Relaxed structures from a DFT study of the reaction Te (adatom) + Si (top layer) → Te (top layer) + Si (adatom) (incorporation of an adatom) on clean Si(001)-2×1, strained by +1.5% in its plane

They can include metastable forms and reference structures, such as a clean host or a free molecule. Learned potentials proposed many of the starting structures, and made any amorphous part.

A slab (H32Si112Te), relaxed in r2SCAN+rVV10 with the first 64 atoms held:
145
Lattice="15.6054 0 0 0 15.6054 0 0 0 25" pbc="T T F"
H 1.951 0.807 6
H 5.852 0.807 6
H 9.753 0.807 6
H 13.655 0.807 6
H 1.951 3.094 6
H 5.852 3.094 6
H 9.753 3.094 6
H 13.655 3.094 6
H 1.951 4.708 6
H 5.852 4.708 6
H 9.753 4.708 6
H 13.655 4.708 6
H 1.951 6.996 6
H 5.852 6.996 6
H 9.753 6.996 6
H 13.655 6.996 6
H 1.951 8.61 6
H 5.852 8.61 6
H 9.753 8.61 6
H 13.655 8.61 6
H 1.951 10.897 6
H 5.852 10.897 6
H 9.753 10.897 6
H 13.655 10.897 6
H 1.951 12.511 6
H 5.852 12.511 6
H 9.753 12.511 6
H 13.655 12.511 6
H 1.951 14.798 6
H 5.852 14.798 6
H 9.753 14.798 6
H 13.655 14.798 6
Si 1.951 1.951 6.955
Si 5.852 1.951 6.955
Si 9.753 1.951 6.955
Si 13.655 1.951 6.955
Si 1.951 5.852 6.955
Si 5.852 5.852 6.955
Si 9.753 5.852 6.955
Si 13.655 5.852 6.955
Si 1.951 9.753 6.955
Si 5.852 9.753 6.955
Si 9.753 9.753 6.955
Si 13.655 9.753 6.955
Si 1.951 13.655 6.955
Si 5.852 13.655 6.955
Si 9.753 13.655 6.955
Si 13.655 13.655 6.955
Si 0 1.951 8.3
Si 3.901 1.951 8.3
Si 7.803 1.951 8.3
Si 11.704 1.951 8.3
Si 0 5.852 8.3
Si 3.901 5.852 8.3
Si 7.803 5.852 8.3
Si 11.704 5.852 8.3
Si 0 9.753 8.3
Si 3.901 9.753 8.3
Si 7.803 9.753 8.3
Si 11.704 9.753 8.3
Si 0 13.655 8.3
Si 3.901 13.655 8.3
Si 7.803 13.655 8.3
Si 11.704 13.655 8.3
Si 3.96 0 9.638
Si 3.916 3.9 9.642
Si 11.722 3.905 9.648
Si 15.537 3.904 9.646
Si 0.001 7.792 9.625
Si 3.959 7.8 9.634
Si 7.778 7.8 9.637
Si 11.755 7.802 9.635
Si 3.916 11.706 9.639
Si 7.746 11.705 9.642
Si 11.717 11.707 9.638
Si 15.561 11.716 9.619
Si 7.761 3.91 9.657
Si 7.8 15.6 9.66
Si 11.754 15.601 9.654
Si 15.574 15.601 9.657
Si 1.916 3.897 10.879
Si 9.747 3.921 10.922
Si 1.984 7.801 10.88
Si 9.769 7.821 10.881
Si 1.919 11.706 10.877
Si 9.726 11.721 10.891
Si 1.979 15.602 10.879
Si 9.791 15.578 10.932
Si 13.696 7.78 11.036
Si 13.651 11.738 11.036
Si 5.825 3.892 11.085
Si 13.616 3.901 11.105
Si 5.869 7.802 11.078
Si 5.82 11.713 11.079
Si 5.873 15.6 11.084
Si 13.659 15.585 11.118
Si 1.943 1.947 12.187
Si 9.756 1.951 12.207
Si 1.944 5.849 12.183
Si 9.765 5.901 12.217
Si 1.939 9.754 12.183
Si 9.695 9.766 12.168
Si 1.942 13.653 12.191
Si 13.723 9.759 12.328
Si 9.769 13.628 12.265
Si 5.844 1.942 12.484
Si 13.644 1.944 12.501
Si 5.822 5.848 12.473
Si 13.651 5.872 12.497
Si 5.818 9.755 12.463
Si 13.617 13.623 12.532
Si 5.846 13.656 12.487
Si 11.663 9.756 13.461
Si 7.916 5.698 13.643
Si 7.892 9.964 13.634
Si 3.777 1.844 13.715
Si 11.581 1.833 13.742
Si 0.112 2.046 13.717
Si 7.914 2.01 13.705
Si 0.115 5.747 13.717
Si 3.767 5.955 13.72
Si 3.768 9.657 13.708
Si 0.092 9.857 13.697
Si 0.104 13.54 13.715
Si 7.891 13.506 13.734
Si 3.778 13.756 13.715
Si 11.588 5.97 13.779
Si 11.554 13.588 13.828
Si 2.896 3.896 14.444
Si 0.976 7.81 14.433
Si 2.887 11.708 14.44
Si 0.986 15.593 14.443
Si 8.771 15.551 14.446
Si 10.684 3.891 14.468
Si 10.724 11.548 14.875
Si 10.977 7.998 14.955
Si 0.667 3.896 15.132
Si 8.455 3.885 15.07
Si 3.207 7.812 15.127
Te 8.311 7.821 15.136
Si 0.653 11.692 15.127
Si 3.216 15.602 15.128
Si 10.987 15.555 15.081
Si 8.347 11.675 15.199
Si 12.098 9.872 15.83

A slab (H32Si112Te), relaxed in r2SCAN+rVV10 with the first 64 atoms held:
145
Lattice="15.6054 0 0 0 15.6054 0 0 0 25" pbc="T T F"
H 1.951 0.807 6
H 5.852 0.807 6
H 9.753 0.807 6
H 13.655 0.807 6
H 1.951 3.094 6
H 5.852 3.094 6
H 9.753 3.094 6
H 13.655 3.094 6
H 1.951 4.708 6
H 5.852 4.708 6
H 9.753 4.708 6
H 13.655 4.708 6
H 1.951 6.996 6
H 5.852 6.996 6
H 9.753 6.996 6
H 13.655 6.996 6
H 1.951 8.61 6
H 5.852 8.61 6
H 9.753 8.61 6
H 13.655 8.61 6
H 1.951 10.897 6
H 5.852 10.897 6
H 9.753 10.897 6
H 13.655 10.897 6
H 1.951 12.511 6
H 5.852 12.511 6
H 9.753 12.511 6
H 13.655 12.511 6
H 1.951 14.798 6
H 5.852 14.798 6
H 9.753 14.798 6
H 13.655 14.798 6
Si 1.951 1.951 6.955
Si 5.852 1.951 6.955
Si 9.753 1.951 6.955
Si 13.655 1.951 6.955
Si 1.951 5.852 6.955
Si 5.852 5.852 6.955
Si 9.753 5.852 6.955
Si 13.655 5.852 6.955
Si 1.951 9.753 6.955
Si 5.852 9.753 6.955
Si 9.753 9.753 6.955
Si 13.655 9.753 6.955
Si 1.951 13.655 6.955
Si 5.852 13.655 6.955
Si 9.753 13.655 6.955
Si 13.655 13.655 6.955
Si 0 1.951 8.3
Si 3.901 1.951 8.3
Si 7.803 1.951 8.3
Si 11.704 1.951 8.3
Si 0 5.852 8.3
Si 3.901 5.852 8.3
Si 7.803 5.852 8.3
Si 11.704 5.852 8.3
Si 0 9.753 8.3
Si 3.901 9.753 8.3
Si 7.803 9.753 8.3
Si 11.704 9.753 8.3
Si 0 13.655 8.3
Si 3.901 13.655 8.3
Si 7.803 13.655 8.3
Si 11.704 13.655 8.3
Si 3.963 -0.001 9.638
Si 7.784 0.002 9.639
Si 11.763 -0.001 9.64
Si 15.587 -0.001 9.645
Si 3.919 3.901 9.646
Si 7.754 3.905 9.648
Si 11.721 3.901 9.646
Si 15.542 3.901 9.638
Si 3.952 7.798 9.629
Si 7.786 7.803 9.645
Si 11.757 7.806 9.646
Si 15.587 7.8 9.639
Si 3.916 11.706 9.643
Si 7.755 11.702 9.646
Si 11.725 11.704 9.643
Si 15.543 11.706 9.637
Si 1.983 -0.001 10.878
Si 9.777 0.007 10.877
Si 1.917 3.9 10.88
Si 9.734 3.922 10.901
Si 1.978 7.8 10.876
Si 9.774 7.823 10.9
Si 1.917 11.704 10.88
Si 9.737 11.697 10.897
Si 13.678 -0.001 11.092
Si 5.831 3.895 11.09
Si 13.63 3.902 11.087
Si 5.863 7.785 11.063
Si 13.681 7.795 11.079
Si 5.83 11.703 11.081
Si 13.632 11.702 11.087
Si 5.88 15.603 11.087
Si 1.952 1.949 12.187
Si 9.763 1.956 12.191
Si 1.946 5.851 12.186
Si 9.769 5.878 12.207
Si 1.942 9.75 12.183
Si 9.773 9.765 12.22
Si 1.951 13.655 12.187
Si 9.78 13.661 12.175
Si 5.806 9.729 12.444
Si 5.852 1.943 12.489
Si 13.655 1.953 12.485
Si 5.841 5.852 12.483
Si 13.643 5.851 12.484
Si 13.653 9.742 12.465
Si 5.85 13.65 12.488
Si 13.646 13.653 12.491
Si 7.879 9.819 13.617
Si 3.784 1.844 13.717
Si 11.593 1.872 13.719
Si 0.117 2.05 13.714
Si 7.923 2.045 13.711
Si 0.109 5.748 13.71
Si 7.941 5.722 13.652
Si 3.778 5.953 13.715
Si 11.593 6.003 13.747
Si 3.769 9.642 13.71
Si 11.601 9.694 13.708
Si 0.106 9.85 13.705
Si 0.113 13.552 13.713
Si 7.943 13.614 13.695
Si 3.783 13.758 13.719
Si 11.56 13.76 13.705
Si 2.901 3.898 14.439
Si 10.721 3.94 14.418
Si 0.988 7.799 14.441
Si 2.901 11.701 14.435
Si 0.998 15.603 14.442
Si 8.854 0.024 14.462
Si 11.082 11.722 14.819
Si 8.483 11.671 14.951
Si 3.228 -0.001 15.137
Si 11.073 0.011 15.133
Si 0.673 3.9 15.124
Si 8.491 3.908 15.079
Si 3.219 7.799 15.133
Si 0.673 11.698 15.118
Te 8.447 7.808 15.201
Si 11.169 7.878 15.267
Si 9.91 10.652 16.454
